Relaxed surfaces of Nb3MgGa11O24 (Cm)

Miller indices refer to the conventional cell with roughly a = 12.4 Å, b = 9.0 Å, c = 9.8 Å, beta = 125.2°. A slab's termination, or an adsorbate's site, needn't be the most stable one. Unless it was free, the lattice is the bulk crystal's, which may come from another functional.

A (20-1) slab (22 Ga, 2 Mg, 6 Nb and 48 O atoms), relaxed in r2SCAN with the first 34 atoms held:
78
Lattice="9.1124 0 0 -4.5562 7.9875 0 0 0 27.5052" pbc="T T F"
O 0 5.663 11.382
Mg 4.556 4.446 11.634
Ga -1.531 4.458 11.626
Ga 1.531 4.458 11.626
O 0 3.101 11.715
O 2.975 3.056 11.667
O 6.138 3.056 11.667
O 3.083 0.102 11.896
O 6.029 0.102 11.896
O 0 0.151 12.056
Ga 3.032 1.658 12.896
Ga 6.08 1.658 12.896
Ga 0 1.725 12.99
O -1.548 4.738 13.555
O 1.548 4.738 13.555
O 4.556 4.79 13.6
O 4.556 1.799 13.905
O 1.546 1.786 13.95
O 7.566 1.786 13.95
Ga 0 4.807 14.518
Ga 3.053 4.903 14.588
Ga 6.059 4.903 14.588
O 0 6.407 15.415
O -3.084 6.468 15.583
O 3.084 6.468 15.583
O 0 3.407 15.735
Ga 4.556 2.072 15.845
O 3.053 3.459 15.803
O 6.059 3.459 15.803
Ga 1.529 2.068 15.883
Ga 7.584 2.068 15.883
O 0 0.87 16.118
O 3.051 0.866 16.11
O 6.061 0.866 16.11
O 3.007 5.107 7.373
O 6.106 5.107 7.373
O 0 5.181 7.412
Ga 4.556 5.246 8.189
Ga -1.52 5.335 8.273
Ga 1.52 5.335 8.273
O 4.556 6.821 9.282
O -1.472 6.904 9.433
O 1.472 6.904 9.433
O 4.556 3.815 9.533
O -1.503 3.886 9.631
O 1.503 3.886 9.631
O 4.556 1.342 9.803
O 1.509 1.356 9.796
O 7.603 1.356 9.796
Ga 0 2.583 9.821
Ga 3.04 2.573 9.81
Ga 6.073 2.573 9.81
Nb 0 7.452 10.582
Nb -3.199 7.446 10.661
Nb 3.199 7.446 10.661
O -2.969 5.704 11.363
O 2.969 5.704 11.363
Nb -1.359 7.002 16.86
Nb 1.359 7.002 16.86
Nb 4.556 7.074 16.924
Ga 3.045 3.952 17.671
Ga 6.067 3.952 17.671
O -1.609 5.238 17.668
O 1.609 5.238 17.668
O 4.556 5.181 17.7
O 1.607 2.636 17.817
O 7.505 2.636 17.817
Mg 0 3.928 17.758
O 4.556 2.672 17.879
O -3.083 7.651 18.044
O 3.083 7.651 18.044
O 0 7.718 18.184
Ga 1.543 1.252 19.178
Ga 7.57 1.252 19.178
Ga 4.556 1.275 19.298
O 0 1.513 19.983
O 3.014 1.421 20.127
O 6.099 1.421 20.127

A (010) slab (33 Ga, 3 Mg, 9 Nb and 72 O atoms), relaxed in r2SCAN:
117
Lattice="9.7116 0 0 -2.6317 10.1413 0 0 0 27.0793" pbc="T T F"
O 9.309 0.66 6.244
Ga 0.187 4.919 7.312
Ga 6.989 5.141 7.276
O 3.874 1.234 7.386
O 6.756 3.292 7.404
O -1.725 8.326 7.368
O 3.172 8.969 7.39
O 2.171 4.662 7.478
O 5.023 5.536 7.513
O 0.379 6.763 7.55
Nb -2.568 9.918 7.646
Ga 5.242 2.329 7.758
Ga 1.838 7.848 7.787
Nb 3.578 5.111 8.578
Ga 3.124 0.535 8.863
O -0.242 3.973 8.894
O 7.44 6.067 8.928
Ga -0.908 7.465 8.889
Ga 3.864 9.705 8.88
O 1.234 0.661 8.968
Mg 7.89 2.744 9.032
O 5.748 9.659 8.987
O 6.254 1.405 9.127
O 4.414 3.405 9.108
O 2.697 6.805 9.124
O 0.737 8.795 9.074
Ga 0.463 4.688 10.402
Ga 6.61 5.489 10.445
O -1.735 8.454 10.443
O 3.792 1.14 10.492
O 2.31 4.49 10.527
O 4.767 5.674 10.538
O 0.122 6.56 10.492
O 3.212 9.08 10.509
O 8.778 1.719 10.578
Ga 5.246 2.434 10.584
O 6.894 3.641 10.592
Ga 1.778 7.77 10.579
Nb 9.692 0.057 10.708
Nb 3.504 5.121 11.898
Ga 3.136 0.379 11.995
O 1.31 0.679 12.032
Ga 7.972 2.769 12.024
O -0.249 4.029 11.992
O 7.289 6.216 12.003
O 2.568 6.773 12.003
Ga -0.922 7.461 11.998
O 0.695 8.68 11.978
O 5.748 9.508 12.02
Ga 3.916 9.798 12.019
O 6.297 1.514 12.057
O 4.471 3.369 12.073
Nb 9.69 0.03 13.54
O 3.841 1.058 13.54
O 8.744 1.758 13.54
Ga 5.25 2.425 13.54
O 6.968 3.666 13.54
O 2.322 4.533 13.54
Ga 0.465 4.734 13.54
Ga 6.566 5.512 13.54
O 4.716 5.668 13.54
O 0.013 6.541 13.54
Mg 1.753 7.776 13.54
O -1.708 8.468 13.54
O 3.242 9.112 13.54
O 1.31 0.679 15.048
O 6.297 1.514 15.022
O 4.471 3.369 15.006
Ga 3.136 0.379 15.084
Ga 7.972 2.769 15.055
O -0.249 4.029 15.087
O 7.289 6.216 15.076
O 2.568 6.773 15.076
Ga -0.922 7.461 15.081
O 0.695 8.68 15.101
O 5.748 9.508 15.059
Ga 3.916 9.798 15.06
Nb 3.504 5.121 15.181
Nb 9.692 0.057 16.371
O 8.778 1.719 16.502
Ga 5.246 2.434 16.495
O 6.894 3.641 16.487
O 4.767 5.674 16.541
Ga 1.778 7.77 16.5
O 3.792 1.14 16.588
O 2.31 4.49 16.553
Ga 6.61 5.489 16.635
O 0.122 6.56 16.587
O -1.735 8.454 16.636
O 3.212 9.08 16.571
Ga 0.463 4.688 16.677
O 6.254 1.405 17.953
Mg 7.89 2.744 18.048
O 4.414 3.405 17.971
O 2.697 6.805 17.955
O 0.737 8.795 18.005
O 1.234 0.661 18.111
O 5.748 9.659 18.092
Ga 3.124 0.535 18.216
O -0.242 3.973 18.186
O 7.44 6.067 18.151
Ga -0.908 7.465 18.19
Ga 3.864 9.705 18.199
Nb 3.578 5.111 18.502
Ga 5.242 2.329 19.321
Ga 1.838 7.848 19.293
Nb -2.568 9.918 19.433
O 0.379 6.763 19.53
O 2.171 4.662 19.601
O 5.023 5.536 19.566
O 3.874 1.234 19.693
O 6.756 3.292 19.675
O -1.725 8.326 19.711
O 3.172 8.969 19.69
Ga 0.187 4.919 19.767
Ga 6.989 5.141 19.803
O 9.309 0.66 20.835

A (10-1) slab (33 Ga, 3 Mg, 9 Nb and 72 O atoms), relaxed in r2SCAN with the first 39 atoms held:
117
Lattice="9.1124 0 0 0 10.4772 0 0 0 27.7621" pbc="T T F"
O 1.581 2.269 12.09
O 7.531 2.269 12.09
O 4.556 2.277 12.155
Ga 1.524 0.416 12.262
Ga 7.589 0.416 12.262
Ga 4.556 0.414 12.377
O 0 6.792 12.392
O 3.084 6.742 12.564
O 6.029 6.742 12.564
Mg 0 3.412 12.882
Ga 3.025 3.427 12.882
Ga 6.087 3.427 12.882
O 0 10.413 13.16
O 3.01 10.376 13.189
O 6.102 10.376 13.189
O 4.556 4.545 13.394
O 1.593 4.608 13.397
O 7.519 4.608 13.397
Nb 1.358 6.43 13.89
Nb 7.755 6.43 13.89
Nb 4.556 6.454 13.894
O 1.505 8.361 14.394
O 4.556 8.36 14.403
O 7.607 8.361 14.394
O 3.008 2.518 14.607
O 6.104 2.518 14.607
O 0 2.534 14.674
Ga 0 9.492 14.889
Ga 3.027 9.467 14.918
Ga 6.085 9.467 14.918
O 3.083 6.205 15.238
O 6.029 6.205 15.238
Ga 4.556 2.007 15.426
O 0 6.15 15.396
Ga 1.503 2.044 15.539
Ga 7.609 2.044 15.539
O 4.556 0.159 15.587
O 1.503 0.161 15.672
O 7.609 0.161 15.672
Ga 0 4.382 7.08
O 2.967 6.357 7.439
O 6.146 6.357 7.439
O 0 6.38 7.582
Ga 2.954 4.657 7.926
Ga 6.159 4.657 7.926
O 4.556 0.317 8.046
O 1.522 0.429 8.035
O 7.59 0.429 8.035
Ga 1.486 7.357 8.244
Mg 4.556 7.443 8.164
Ga 7.627 7.357 8.244
O 4.556 3.904 8.374
O 1.469 3.892 8.493
O 7.643 3.892 8.493
O 0 8.637 8.631
O 2.913 8.64 8.56
O 6.199 8.64 8.56
Nb 0 0.054 9.078
Nb 3.031 10.47 9.14
Nb 6.082 10.47 9.14
O 3.05 1.916 9.747
O 6.062 1.916 9.747
O 0 1.87 9.833
O 1.56 6.582 9.994
O 4.556 6.555 9.962
O 7.552 6.582 9.994
Ga 1.501 3.014 10.199
Ga 4.556 2.981 10.211
Ga 7.612 3.014 10.199
O 1.534 10.183 10.551
O 4.556 10.212 10.599
O 7.579 10.183 10.551
Ga 0 5.989 10.72
O 0 4.175 10.94
Ga 3.067 6.065 10.863
Ga 6.045 6.065 10.863
O 3.076 4.194 10.967
O 6.037 4.194 10.967
O 0 8.746 16.82
O 2.993 8.729 16.822
O 6.119 8.729 16.822
Ga 3.031 6.887 16.91
Ga 6.081 6.887 16.91
Ga 0 6.911 17.058
O 4.556 2.683 17.214
O 1.53 2.745 17.268
O 7.582 2.745 17.268
Ga 1.498 9.879 17.596
Mg 4.556 9.916 17.569
Ga 7.614 9.879 17.596
O 1.554 6.342 17.818
O 7.559 6.342 17.818
O 4.556 6.428 17.835
O 0 0.554 18.023
O 2.963 0.561 18.071
O 6.149 0.561 18.071
Nb 0 2.395 18.713
Nb 3.034 2.368 18.652
Nb 6.079 2.368 18.652
O 0 4.306 19.135
O 3.027 4.339 19.228
O 6.085 4.339 19.228
O 1.461 8.978 19.312
O 7.651 8.978 19.312
Ga 1.495 5.535 19.538
Ga 4.556 5.494 19.506
Ga 7.617 5.535 19.538
O 4.556 9.089 19.547
O 1.52 2.109 19.8
O 4.556 2.104 19.767
O 7.592 2.109 19.8
Ga 2.981 8.296 19.9
Ga 6.132 8.296 19.9
O 0 6.503 20.253
O 3.06 6.552 20.309
O 6.052 6.552 20.309
Ga 0 8.494 20.714

A (40-3) slab (44 Ga, 4 Mg, 12 Nb and 96 O atoms), relaxed in r2SCAN with the first 66 atoms held:
156
Lattice="9.1124 0 0 -4.5562 17.5756 0 0 0 26.2512" pbc="T T F"
O 2.975 10.441 11.11
O 6.138 10.441 11.11
O 0 10.466 11.171
Ga 4.556 3.601 11.593
Ga -1.531 11.768 11.564
Ga 1.531 11.768 11.564
Mg 4.556 11.755 11.567
Ga 1.503 3.667 11.692
Ga 7.609 3.667 11.692
O -2.963 13.044 11.744
O 2.963 13.044 11.744
Nb -3.199 14.932 11.731
Nb 3.199 14.932 11.731
Nb 0 14.957 11.729
O -3.051 16.927 11.702
O 0 16.929 11.71
O 3.051 16.927 11.702
Ga 3.032 8.701 11.771
Ga 6.08 8.701 11.771
O 0 12.983 11.758
Ga 0 0.574 11.876
Ga 3.027 0.558 11.911
Ga 6.085 0.558 11.911
Ga 0 8.731 11.882
O 4.556 1.863 12.242
O 1.503 1.888 12.323
O 7.609 1.888 12.323
O -1.546 8.451 12.803
O 1.546 8.451 12.803
O 4.556 8.479 12.766
O 4.556 4.785 12.994
O -1.473 15.075 13.09
O 1.473 15.075 13.09
O 1.472 4.783 13.173
O 7.64 4.783 13.173
O 4.556 15.065 13.258
O -1.548 11.354 13.469
O 1.548 11.354 13.469
O 4.556 11.387 13.529
O 2.975 0.345 13.912
O 6.138 0.345 13.912
O 0 0.371 13.973
Ga 1.531 1.673 14.366
Mg 4.556 1.659 14.369
Ga 7.581 1.673 14.366
Ga 0 11.081 14.395
O 2.963 2.949 14.546
O 6.15 2.949 14.546
Nb 3.199 4.836 14.533
Nb 5.914 4.836 14.533
Nb 0 4.861 14.531
O 0 6.833 14.512
O 3.051 6.832 14.503
O 6.061 6.832 14.503
Ga 3.053 11.147 14.494
Ga 6.059 11.147 14.494
O 0 2.888 14.56
Ga -1.524 16.181 14.573
Ga 1.524 16.181 14.573
Ga -1.529 8.038 14.713
Ga 1.529 8.038 14.713
Ga 4.556 8.054 14.678
Ga 4.556 16.211 14.684
O 0 9.343 15.044
O 3.053 9.368 15.125
O 6.059 9.368 15.125
O 0 7.555 7.637
O 3.028 7.638 7.591
O 6.084 7.638 7.591
O -3 13.929 7.839
O 3 13.929 7.839
O 0 13.928 7.888
O 1.587 3.123 8.328
O 7.525 3.123 8.328
O 4.556 3.191 8.441
Ga 4.556 1.072 8.563
Nb 4.556 7.587 8.692
O -1.519 9.631 8.704
O 1.519 9.631 8.704
O 4.556 9.612 8.75
Ga 4.556 13.793 8.656
Mg 0 4.339 8.752
Ga 3.069 4.278 8.831
Ga 6.043 4.278 8.831
O 1.638 5.646 8.791
O 7.474 5.646 8.791
O 4.556 5.668 8.839
Nb -1.526 7.549 8.766
Nb 1.526 7.549 8.766
Ga -1.514 13.849 8.784
Ga 1.514 13.849 8.784
Ga 1.605 1.585 9.22
Ga 7.508 1.585 9.22
Ga 0 10.723 9.206
Ga 3.038 10.745 9.201
Ga 6.074 10.745 9.201
O 4.556 11.982 9.414
O -1.504 11.992 9.525
O 1.504 11.992 9.525
O 0 0.992 9.87
O 3.067 1.009 10.014
O 6.045 1.009 10.014
O 3.034 7.724 10.197
O 6.078 7.724 10.197
O 0 7.757 10.242
O 4.556 14.877 10.213
O -1.464 14.867 10.4
O 1.464 14.867 10.4
O 0 3.896 10.701
O 3.001 3.997 10.715
O 6.111 3.997 10.715
O -3.002 15.822 15.569
O 3.002 15.822 15.569
O 0 15.947 15.576
O 1.471 4.993 15.862
O 7.641 4.993 15.862
O 4.556 4.977 16.043
O 0 12.047 16.049
O -3.022 12.108 16.083
O 3.022 12.108 16.083
O 1.482 1.177 16.272
O 7.63 1.177 16.272
O 4.556 1.331 16.5
O -1.616 7.835 16.699
O 1.616 7.835 16.699
O 4.556 7.833 16.778
Ga 3.052 9.067 17.048
Ga 6.061 9.067 17.048
Ga 2.976 0.692 17.081
Ga 6.136 0.692 17.081
Mg 0 9.008 17.135
O 4.556 14.16 17.363
Ga 0 15.442 17.424
Ga -3.055 15.49 17.434
Ga 3.055 15.49 17.434
Ga -1.536 6.033 17.456
Ga 1.536 6.033 17.456
O 4.556 10.212 17.54
Nb -1.522 12.169 17.523
Nb 1.522 12.169 17.523
O -1.524 14.218 17.469
O 1.524 14.218 17.469
Ga 4.556 6.008 17.616
O -1.615 10.239 17.591
O 1.615 10.239 17.591
Nb 4.556 12.24 17.574
Ga 0 1.099 17.707
O 4.556 16.587 17.866
O -1.498 16.662 17.906
O 1.498 16.662 17.906
O 0 6.103 18.33
O 3.003 5.889 18.438
O 6.11 5.889 18.438
O 0 12.236 18.655
O -3.039 12.286 18.685
O 3.039 12.286 18.685
